Relaxed structures: P4/nmm LaOF(100) on P-3m1 Nd2O2Se(01-11)

4 cells of LaOF(100) on 3 of Nd2O2Se(01-11), with [021] along [10-1-1]; the film is strained by +3.3% and −3.6% in the plane and +0.8% along its normal. The learned potential PET-MAD placed the film on the substrate, for up to three pairs of terminations. DFT then relaxed up to 6 Å on each side of the interface, with the rest of the substrate held and the rest of the film rigid, and the same atoms of each slab alone.

The interface (36 F, 36 La, 36 Nd, 72 O and 18 Se atoms), relaxed in r2SCAN+rVV10:
198
Lattice="5.9858 7.8274 0 -5.9858 7.8274 0 0 0 50.4" pbc="T T F"
O -0.003 3.271 7.384
O -1.998 11.098 7.384
O 1.993 11.098 7.384
Se -1.998 7.625 7.9
Se 1.993 7.625 7.9
Se -0.002 15.452 7.9
Nd -3.996 10.026 7.957
Nd -0.005 10.026 7.957
Nd 3.985 10.026 7.957
Nd -3.994 5.339 8.351
Nd -0.003 5.339 8.351
Nd 3.988 5.339 8.351
O -1.996 4.311 9.15
O 1.995 4.311 9.15
O 0 12.139 9.15
O -3.992 9.511 10.331
O -0.001 9.511 10.331
O 3.989 9.511 10.331
Nd -0.004 0.613 11.112
Nd -1.999 8.44 11.112
Nd 1.991 8.44 11.112
Se -3.993 6.133 11.284
Se -0.002 6.133 11.284
Se 3.989 6.133 11.284
Nd -1.997 3.806 11.467
Nd 1.994 3.806 11.467
Nd -0.002 11.633 11.467
O 0 2.727 12.252
O -1.995 10.554 12.252
O 1.995 10.554 12.252
O 0 0.127 13.541
O -1.995 7.954 13.541
O 1.995 7.954 13.541
Nd -3.991 6.903 14.307
Nd 0 6.903 14.307
Nd 3.991 6.903 14.307
Se -1.995 4.578 14.447
Se 1.995 4.578 14.447
Se 0 12.405 14.447
Nd 0 2.252 14.586
Nd -1.995 10.079 14.586
Nd 1.995 10.079 14.586
O -3.991 9.028 15.353
O 0 9.028 15.353
O 3.991 9.028 15.353
O -3.991 6.428 16.641
O 0 6.428 16.641
O 3.991 6.428 16.641
Nd -1.995 5.377 17.408
Nd 1.995 5.377 17.408
Nd 0 13.204 17.408
Se 0 3.052 17.548
Se -1.995 10.879 17.548
Se 1.995 10.879 17.548
Nd -3.991 8.554 17.687
Nd 0 8.554 17.687
Nd 3.991 8.554 17.687
O -1.995 7.502 18.454
O 1.995 7.502 18.454
O 0 15.33 18.454
O -1.974 4.911 19.742
O 1.981 4.892 19.738
O 0.015 12.719 19.721
Nd -0.002 3.879 20.529
Nd -1.967 11.643 20.489
Nd 1.995 11.656 20.487
Se -3.991 9.361 20.645
Se 0.015 9.332 20.693
Se 4.003 9.361 20.654
Nd -1.964 7.027 20.802
Nd 1.982 7.006 20.78
Nd 0.004 14.869 20.765
O -3.987 5.993 21.487
O 4.015 5.968 21.482
O -0.001 5.975 21.639
O -1.949 11.129 22.783
O 2.005 11.161 22.794
O -0.021 3.393 22.863
Nd -4.022 10.154 23.513
Se 2.041 7.816 23.65
Nd 4.025 10.176 23.569
Se 0.005 0.038 23.796
Nd -4.076 5.531 23.756
Nd 4.098 5.481 23.751
Se -1.995 7.841 23.839
Nd 0.056 10.172 23.786
Nd 0.007 5.494 24.073
O 2.098 4.441 24.396
O 0.021 12.3 24.426
O -2.101 4.446 24.572
F 4.124 9.825 26.17
O 1.377 2.138 26.277
F 4.069 6.028 26.292
O 1.208 9.952 26.266
O -4.504 6.01 26.4
O 1.014 6.025 26.449
F -1.77 10.074 26.478
La -3.356 8.002 26.586
La 2.396 7.955 26.553
La 2.492 4.111 26.682
La 2.652 11.853 26.655
F -1.852 6.044 26.868
La -0.044 13.858 28.296
La -0.092 2.076 28.367
F 4.171 7.973 28.423
La -0.128 9.981 28.394
La -0.154 6.043 28.516
O -4.775 7.999 28.458
O 1.173 8.021 28.514
O 1.203 11.892 28.503
F -1.806 3.932 28.571
O 1.146 4.048 28.551
F -1.829 8.096 28.586
F -1.788 11.981 28.562
O 1.074 2.099 30.513
F -1.87 6.026 30.54
F 4.125 9.913 30.538
O 1.085 9.956 30.539
O 1.081 13.867 30.496
La 2.436 4.077 30.586
O 1.12 6.039 30.571
F 4.107 6.055 30.554
La -3.57 7.993 30.563
La 2.441 8 30.567
F -1.874 9.974 30.555
La 2.412 11.897 30.576
La -0.166 2.128 32.582
F -1.88 4.076 32.585
O 1.156 4.074 32.584
La -0.166 6.041 32.582
O -4.83 7.988 32.584
F -1.88 7.99 32.585
O 1.156 7.988 32.584
F 4.106 7.99 32.585
La -0.166 9.955 32.582
F -1.88 11.904 32.585
O 1.156 11.902 32.584
La -0.166 13.869 32.582
O 1.088 2.112 34.629
La 2.415 4.06 34.629
F -1.863 6.029 34.629
O 1.088 6.026 34.629
F 4.123 6.029 34.629
La -3.571 7.973 34.629
La 2.415 7.974 34.629
F -1.863 9.942 34.629
O 1.088 9.94 34.629
F 4.123 9.942 34.629
La 2.415 11.887 34.629
O 1.088 13.854 34.629
La -0.166 2.128 36.673
F -1.88 4.076 36.675
O 1.156 4.074 36.675
La -0.166 6.041 36.673
O -4.83 7.988 36.675
F -1.88 7.99 36.675
O 1.156 7.988 36.675
F 4.106 7.99 36.675
La -0.166 9.955 36.673
F -1.88 11.904 36.675
O 1.156 11.902 36.675
La -0.166 13.869 36.673
O 1.087 2.119 38.728
La 2.422 4.078 38.685
F -1.862 6.035 38.722
O 1.087 6.033 38.728
F 4.124 6.035 38.722
La -3.563 7.992 38.685
La 2.422 7.992 38.685
F -1.862 9.948 38.722
O 1.086 9.947 38.728
F 4.124 9.948 38.722
La 2.422 11.905 38.685
O 1.086 13.861 38.728
F -1.844 4.077 40.747
F -1.844 7.991 40.747
F 4.142 7.991 40.747
F -1.844 11.905 40.747
O 1.218 4.077 40.77
O -4.768 7.99 40.77
O 1.218 7.99 40.77
O 1.218 11.904 40.77
La -0.114 2.119 40.874
La -0.114 6.032 40.874
La -0.115 9.946 40.874
La -0.115 13.86 40.874
La 2.497 4.078 42.666
F -1.852 6.036 42.739
F 4.134 6.036 42.739
La -3.489 7.991 42.666
La 2.497 7.991 42.666
F -1.852 9.95 42.739
F 4.134 9.95 42.739
La 2.497 11.905 42.666
O 1.288 2.122 42.79
O 1.288 6.036 42.79
O 1.288 9.95 42.79
O 1.288 13.863 42.79

The strained slab of P4/nmm LaOF(100) alone (36 F, 36 La and 36 O atoms), relaxed in r2SCAN+rVV10:
108
Lattice="5.9858 7.8274 0 -5.9858 7.8274 0 0 0 30.24" pbc="T T F"
O 1.419 2.152 6.956
O -4.567 6.067 6.956
F -1.736 6.066 7.021
O 1.419 6.066 6.956
F 4.25 6.066 7.021
F -1.736 9.98 7.021
O 1.419 9.98 6.956
F 4.25 9.98 7.022
La 2.627 4.11 7.107
La -3.359 8.024 7.108
La 2.627 8.024 7.108
La 2.627 11.938 7.107
La 0.007 2.153 8.886
La 0.007 6.067 8.885
La 0.007 9.98 8.885
La 0.007 13.894 8.885
F -1.708 4.11 9.009
O 1.338 4.109 8.984
O -4.649 8.023 8.985
F -1.707 8.023 9.009
O 1.337 8.024 8.985
F 4.278 8.023 9.009
F -1.708 11.937 9.009
O 1.338 11.937 8.984
O 1.21 2.152 11.02
F -1.746 6.067 11.031
O 1.211 6.066 11.02
F 4.24 6.066 11.031
F -1.746 9.98 11.031
O 1.211 9.98 11.02
F 4.24 9.98 11.031
O 1.211 13.893 11.02
La 2.552 4.11 11.065
La -3.433 8.023 11.065
La 2.552 8.023 11.065
La 2.552 11.937 11.065
La -0.045 2.159 13.073
F -1.758 4.108 13.075
O 1.278 4.106 13.075
La -0.045 6.073 13.073
O -4.708 8.019 13.075
F -1.758 8.022 13.075
O 1.278 8.019 13.075
F 4.228 8.022 13.075
La -0.045 9.987 13.073
F -1.758 11.935 13.075
O 1.278 11.933 13.075
La -0.045 13.9 13.073
O 1.21 2.144 15.12
La 2.536 4.091 15.12
F -1.741 6.06 15.12
O 1.21 6.058 15.12
F 4.245 6.06 15.12
La -3.45 8.005 15.12
La 2.536 8.005 15.12
F -1.741 9.974 15.12
O 1.21 9.972 15.12
F 4.245 9.974 15.12
La 2.536 11.919 15.12
O 1.21 13.885 15.12
La -0.045 2.159 17.164
F -1.758 4.108 17.166
O 1.278 4.106 17.165
La -0.045 6.073 17.164
O -4.708 8.019 17.165
F -1.758 8.022 17.166
O 1.278 8.019 17.165
F 4.228 8.022 17.166
La -0.045 9.987 17.164
F -1.758 11.935 17.166
O 1.278 11.933 17.165
La -0.045 13.9 17.164
O 1.208 2.151 19.218
La 2.544 4.11 19.175
F -1.74 6.066 19.213
O 1.208 6.065 19.218
F 4.246 6.066 19.213
La -3.442 8.023 19.175
La 2.544 8.023 19.175
F -1.74 9.98 19.213
O 1.208 9.978 19.218
F 4.246 9.98 19.213
La 2.544 11.937 19.175
O 1.208 13.892 19.218
F -1.722 4.109 21.238
F -1.722 8.023 21.238
F 4.264 8.023 21.238
F -1.722 11.936 21.238
O 1.34 4.108 21.26
O -4.646 8.022 21.26
O 1.34 8.022 21.26
O 1.34 11.936 21.26
La 0.007 2.15 21.365
La 0.007 6.064 21.365
La 0.007 9.978 21.365
La 0.007 13.891 21.365
La 2.618 4.109 23.157
F -1.73 6.068 23.229
F 4.255 6.068 23.229
La -3.368 8.023 23.157
La 2.618 8.023 23.157
F -1.73 9.981 23.229
F 4.255 9.981 23.229
La 2.618 11.937 23.157
O 1.409 2.154 23.281
O -4.576 6.068 23.281
O 1.41 6.068 23.281
O 1.41 9.981 23.281
